Relaxed surfaces of TiReC2 (P63/mmc)

Miller indices refer to the conventional cell with roughly a = 3.0 Å, c = 10.4 Å. A slab's termination, or an adsorbate's site, needn't be the most stable one. Unless it was free, the lattice is the bulk crystal's, which may come from another functional.

A (10-10) slab (16 C, 8 Re and 8 Ti atoms), relaxed in r2SCAN:
32
Lattice="2.994 0 0 0 10.2432 0 0 0 25.9359" pbc="T T F"
Re 1.497 7.682 7.625
C 0 6.391 8.26
C 0 8.974 8.26
Ti 1.497 5.137 9.119
Ti 1.497 10.228 9.119
C 0 1.294 9.86
C 0 3.828 9.86
Re 0 7.682 10.051
Re 1.497 2.561 10.753
C 1.497 6.378 10.824
C 1.497 8.987 10.824
Ti 0 0.059 11.665
Ti 0 5.063 11.665
C 1.497 1.3 12.53
C 1.497 3.822 12.53
Re 1.497 7.682 12.537
Re 0 2.561 13.399
C 0 6.422 13.406
C 0 8.943 13.406
Ti 1.497 5.18 14.271
Ti 1.497 10.185 14.271
C 0 1.256 15.112
C 0 3.866 15.112
Re 0 7.682 15.183
Re 1.497 2.561 15.885
C 1.497 6.415 16.076
C 1.497 8.95 16.076
Ti 0 0.015 16.817
Ti 0 5.107 16.817
C 1.497 1.269 17.676
C 1.497 3.852 17.676
Re 0 2.561 18.311

A (10-12) slab (20 C, 10 Re and 10 Ti atoms), relaxed in r2SCAN:
40
Lattice="2.994 0 0 0 11.4811 0 0 0 26.6527" pbc="T T F"
C 0 6.9 7.487
C 1.497 3.766 8.488
Re 0 5.317 8.518
Ti 1.497 7.842 8.568
C 1.497 0.661 8.736
Ti 0 2.223 8.692
Re 0 10.804 9.265
C 1.497 6.038 9.749
C 0 8.756 9.956
Re 1.497 4.091 10.692
C 0 2.575 10.801
Ti 1.497 0.996 10.932
Ti 0 6.837 10.986
C 0 10.955 11.242
Re 1.497 9.424 11.425
C 0 4.867 11.999
C 1.497 7.552 12.369
Re 0 2.942 12.932
C 1.497 1.421 13.12
Ti 1.497 5.625 13.326
Ti 0 11.366 13.326
C 1.497 9.829 13.533
Re 0 8.308 13.721
C 1.497 3.698 14.284
C 0 6.384 14.654
Re 1.497 1.827 15.228
C 0 0.296 15.411
Ti 0 4.413 15.667
Ti 1.497 10.254 15.72
C 0 8.675 15.851
Re 1.497 7.159 15.96
C 0 2.495 16.696
C 1.497 5.212 16.903
Re 0 0.446 17.388
C 1.497 10.589 17.916
Ti 0 9.027 17.96
Ti 1.497 3.408 18.085
Re 0 5.934 18.134
C 1.497 7.484 18.164
C 0 4.35 19.165

A (10-11) slab (20 C, 10 Re and 10 Ti atoms), relaxed in r2SCAN with the first 16 atoms held:
40
Lattice="2.994 0 0 1.497 10.5663 0 0 0 28.2108" pbc="T T F"
C 2.994 4.51 11.749
C 1.497 9.687 12.168
Ti 1.497 3.056 12.273
C 2.994 6.991 12.377
C 2.994 1.602 12.796
Re 1.497 0.149 13.32
Ti 1.497 8.021 13.529
Re 2.994 5.327 13.739
C 1.497 3.874 14.263
C 2.994 9.051 14.682
Ti 2.994 2.42 14.786
C 1.497 6.355 14.891
C 1.497 0.966 15.31
Re 1.497 10.079 15.834
Ti 2.994 7.385 16.043
Re 1.497 4.69 16.253
C 2.994 8.024 7.59
Ti 1.497 9.222 8.53
Re 2.994 6.705 8.899
C 1.497 5.165 9.199
C 2.994 10.35 9.571
Ti 2.994 3.75 9.768
C 1.497 7.648 9.973
C 1.497 2.272 10.211
Re 2.994 0.813 10.743
Ti 2.994 8.719 11.021
Re 1.497 5.962 11.298
C 2.994 3.239 16.737
C 1.497 8.384 17.2
Ti 1.497 1.823 17.327
C 2.994 5.681 17.483
C 2.994 0.342 17.813
Re 2.994 9.464 18.249
Re 2.994 3.858 18.623
Ti 1.497 6.777 18.633
C 1.497 2.688 19.413
C 2.994 7.77 19.728
Ti 2.994 1.183 19.77
C 2.994 10.317 20.312
Re 1.497 8.912 20.604

A (10-13) slab (40 C, 20 Re and 20 Ti atoms), relaxed in r2SCAN:
80
Lattice="5.988 0 0 1.497 12.862 0 0 0 25.0248" pbc="T T F"
Ti 1.496 12.726 7.571
C 1.497 10.732 7.912
C 4.49 10.456 8.022
C 2.996 4.084 8.134
C 5.989 4.128 8.13
Ti 4.492 5.625 8.366
Ti 1.491 5.682 8.374
C 2.986 7.231 8.415
C 5.997 7.232 8.422
Re 1.479 2.701 8.455
Re 4.513 2.689 8.455
Re 4.49 8.699 8.73
Re 1.498 8.807 8.721
C 1.492 0.535 8.764
C 4.494 0.528 8.766
Ti 3.041 11.218 9.253
Ti 5.939 11.214 9.255
C 2.981 9.182 10.089
C 6.001 9.185 10.089
Re 2.994 0.895 10.254
Re 5.986 0.941 10.329
Ti 5.989 4.027 10.345
C 1.505 2.465 10.405
C 4.483 2.463 10.405
Ti 2.993 4.031 10.362
C 1.495 5.616 10.507
C 4.492 5.628 10.507
Re 2.977 7.13 10.663
Re 6.004 7.13 10.663
C 1.496 11.783 10.895
C 4.492 11.767 10.863
Ti 4.488 9.739 11.466
Ti 1.5 9.769 11.467
C 1.496 7.634 12.102
C 4.491 7.638 12.088
Re 2.998 12.286 12.35
C 2.995 0.946 12.418
Re 5.985 12.283 12.356
C 5.987 0.95 12.46
Ti 1.497 2.511 12.512
Ti 4.491 2.511 12.512
C 2.995 4.071 12.565
C 5.987 4.075 12.607
Re 1.493 5.597 12.675
Re 4.494 5.6 12.669
C 2.995 10.249 12.923
C 5.988 10.246 12.936
Ti 2.991 8.115 13.558
Ti 5.991 8.144 13.559
C 2.995 6.1 14.13
C 5.987 6.116 14.162
Re 1.514 10.754 14.361
Re 4.475 10.753 14.362
C 2.996 12.267 14.518
C 5.988 12.256 14.518
C 1.49 2.557 14.62
C 4.499 2.559 14.62
Ti 2.993 0.994 14.68
Ti 5.989 0.99 14.663
Re 2.996 4.081 14.695
Re 5.988 4.127 14.771
C 1.51 8.702 14.936
C 4.478 8.698 14.936
Ti 1.45 6.666 15.771
Ti 4.54 6.669 15.769
C 1.502 4.487 16.261
C 4.488 4.493 16.258
Re 2.993 9.076 16.304
Re 5.989 9.184 16.295
Re 1.515 2.32 16.57
Re 4.469 2.332 16.57
C 1.505 10.652 16.61
C 4.482 10.651 16.603
Ti 3 12.201 16.651
Ti 5.987 12.258 16.659
C 2.993 0.893 16.895
C 5.986 0.937 16.891
C 5.989 7.427 17.003
C 2.994 7.152 17.113
Ti 2.995 5.157 17.453

A (20-21) slab (36 C, 18 Re and 18 Ti atoms), relaxed in r2SCAN with the first 30 atoms held:
72
Lattice="2.994 0 0 1.497 20.6498 0 0 0 28.0443" pbc="T T F"
Re 2.994 1.672 11.691
C 1.497 10.673 11.959
C 2.994 5.484 12.173
Ti 2.994 19.673 12.227
C 1.497 13.213 12.28
C 2.994 8.023 12.495
Re 1.497 17.024 12.763
Ti 1.497 4.104 12.87
Re 2.994 11.834 12.977
C 2.994 0.186 13.245
Ti 1.497 9.185 13.513
C 2.994 15.646 13.46
C 2.994 2.725 13.567
C 2.994 18.185 13.781
Re 2.994 6.536 14.049
Ti 1.497 14.266 14.156
Re 1.497 1.347 14.263
C 2.994 10.348 14.531
C 1.497 5.158 14.746
Ti 1.497 19.348 14.799
C 2.994 12.887 14.853
C 1.497 7.698 15.067
Re 2.994 16.698 15.335
Ti 2.994 3.779 15.442
Re 1.497 11.509 15.55
C 2.994 20.51 15.818
C 1.497 15.32 16.032
C 1.497 2.399 16.139
Ti 2.994 8.86 16.085
C 1.497 17.86 16.353
C 2.994 8.441 7.617
Re 1.497 17.648 7.893
Ti 1.497 9.745 8.401
C 2.994 16.281 8.355
C 2.994 18.852 8.684
Ti 1.497 14.92 9.043
Re 2.994 7.296 9.082
C 2.994 10.989 9.296
C 1.497 5.806 9.567
C 2.994 13.525 9.616
Ti 1.497 19.989 9.704
C 1.497 8.37 10.029
Ti 2.994 4.477 10.307
Re 1.497 12.15 10.342
Re 2.994 17.331 10.292
C 1.497 0.534 10.63
Ti 2.994 9.565 10.938
C 1.497 15.94 10.897
C 1.497 3.064 10.952
C 1.497 18.521 11.224
Re 1.497 6.864 11.553
Ti 2.994 14.536 11.558
Re 2.994 1.034 16.742
Re 1.497 6.211 16.659
Ti 2.994 13.983 16.762
C 1.497 10.012 17.09
C 2.994 4.841 17.383
C 1.497 12.584 17.418
Ti 2.994 19.06 17.423
C 2.994 7.357 17.702
Re 1.497 16.198 17.797
Ti 1.497 3.452 17.973
Re 2.994 11.201 18.018
C 1.497 20.173 18.394
Ti 1.497 8.556 18.619
C 2.994 2.106 18.679
C 2.994 15.112 18.72
Re 1.497 0.748 19.156
Ti 1.497 13.657 19.261
C 2.994 9.691 19.643
C 2.994 12.285 19.97
Re 1.497 10.915 20.406

A (20-23) slab (36 C, 18 Re and 18 Ti atoms), relaxed in r2SCAN with the first 27 atoms held:
72
Lattice="2.994 0 0 1.497 21.9135 0 0 0 26.9719" pbc="T T F"
C 2.994 3.531 11.289
Ti 1.497 2.027 11.643
C 2.994 0.523 11.996
Re 2.994 15.531 12.148
C 2.994 5.924 12.198
Ti 1.497 18.232 12.249
C 1.497 8.626 12.299
Re 2.994 20.933 12.35
C 1.497 14.028 12.501
Ti 2.994 12.523 12.855
C 1.497 11.019 13.208
Re 2.994 4.114 13.36
C 1.497 16.421 13.41
Ti 1.497 6.815 13.461
C 2.994 19.123 13.511
Re 2.994 9.516 13.562
C 1.497 2.611 13.713
Ti 2.994 1.106 14.067
C 2.994 21.516 14.42
C 1.497 5.004 14.622
Re 1.497 14.611 14.572
C 2.994 7.706 14.724
Ti 2.994 17.311 14.673
Re 1.497 20.012 14.774
C 2.994 13.107 14.926
Ti 1.497 11.603 15.279
C 2.994 10.099 15.632
C 2.994 7.488 7.561
Ti 1.497 8.577 8.63
Re 2.994 6.031 8.715
C 1.497 18.016 8.72
C 1.497 4.477 8.851
Ti 2.994 2.977 9.232
C 1.497 1.432 9.461
Ti 2.994 19.065 9.723
C 2.994 9.579 9.792
C 1.497 6.856 9.887
Re 1.497 16.539 9.883
C 2.994 14.971 10.017
Re 2.994 0.146 10.07
Ti 1.497 13.49 10.445
C 2.994 11.976 10.714
Re 1.497 5.028 11.009
C 2.994 17.371 11.043
C 1.497 20.093 10.992
Ti 2.994 7.8 11.05
Re 1.497 10.464 11.072
Re 1.497 3.244 15.75
Ti 2.994 5.856 15.92
Re 1.497 8.61 15.92
C 2.994 15.448 15.914
C 1.497 18.173 15.939
C 2.994 1.733 16.087
Ti 1.497 0.24 16.521
C 1.497 20.618 16.832
Re 2.994 13.499 16.854
C 2.994 4.071 17.141
C 1.497 6.783 17.07
Re 2.994 19.129 17.106
Ti 1.497 16.41 17.178
C 1.497 12.22 17.468
Ti 2.994 10.672 17.684
Re 2.994 2.12 18.027
C 1.497 9.175 18.08
Re 2.994 7.634 18.218
Ti 1.497 5.124 18.435
C 2.994 17.29 18.372
C 1.497 0.86 18.678
Ti 1.497 21.236 18.87
C 2.994 19.749 19.257
C 2.994 6.168 19.411
Re 1.497 18.321 19.382
